Sr4As2ClBr (P2/m)

Sr4As2ClBr was derived from Sr4P2ClBr (P2/m; itself a constructed crystal) by replacing P by As.

Structure relaxed by HSE06 in the program VASP. Also run on that structure: v2-sregTM (VASP). Relaxed separately: r2SCAN (VASP) and the machine-learned potential PET-OMAD-S.

Computing times, on virtual CPUs of a shared Intel Xeon server
Method | k-points | One run
HSE06 (VASP) | 2×3×2 | not given
r2SCAN (VASP) | 4×6×4 | not given
v2-sregTM (VASP) | 4×6×4 | not given
GLLB-SC (GPAW) | 4×6×4 | 6.1 min on 2 CPUs
PET-OMAD-S | n/a | under 1 s on 1 CPU
One run is the wall time to compute the 8-atom cell from scratch, at fixed geometry with those k-points, plus any analysis of its bands, orbitals and charges, which differs between methods. Semilocal runs correct the energies, forces and stresses of HSE06 (VASP) for a coarse k-mesh, and a single run's time leaves them out.

The formation energy's elemental references include the Br2 molecule. v2-sregTM is a simplified and regularised form of Tao and Mo's meta-GGA. v2-sregTM typically makes a semiconductor's gap 0.9 eV too narrow. The HSE06 k-mesh is coarse, which can put its gap about 0.1 eV off.

data_Sr4As2ClBr
_symmetry_space_group_name_H-M 'P2/m'
_symmetry_Int_Tables_number 10
_cell_length_a 7.763
_cell_length_b 4.536
_cell_length_c 7.857
_cell_angle_alpha 90
_cell_angle_beta 109.73
_cell_angle_gamma 90
loop_
_atom_site_label
_atom_site_fract_x
_atom_site_fract_y
_atom_site_fract_z
As1 0 0 0
As2 0 0.5 0.5
Cl1 0.5 0 0.5
Br1 0.5 0.5 0
Sr1 0.2152 0 0.7366
Sr2 0.2168 0.5 0.2408

At 0 K, PBEsol in the program VASP finds no imaginary vibration at the zone centre.

Property | HSE06 | r2SCAN | PET-OMAD-S | v2-sregTM
Band gap (eV) | 2.08 | 1.70 | n/a | 1.47
Formation energy (eV/atom) | −1.796 | −1.926 | −1.676 | n/a
Volume per atom (Å³) | 32.55 | 32.33 | 31.11 | n/a
Bulk modulus (GPa) | 29 | 31 | 30 | n/a
Harmonic-mean hole mass (m_e) | n/a | 0.72 | n/a | 0.70
Shear modulus (GPa) | 18 | 19 | 18 | n/a
Debye temperature from elasticity (K) | 219 | 229 | 220 | n/a

In HSE06 the gap is direct; the valence edge is mainly As p and Sr d. GLLB-SC in the program GPAW disagrees on the band gap, giving 3.23 eV.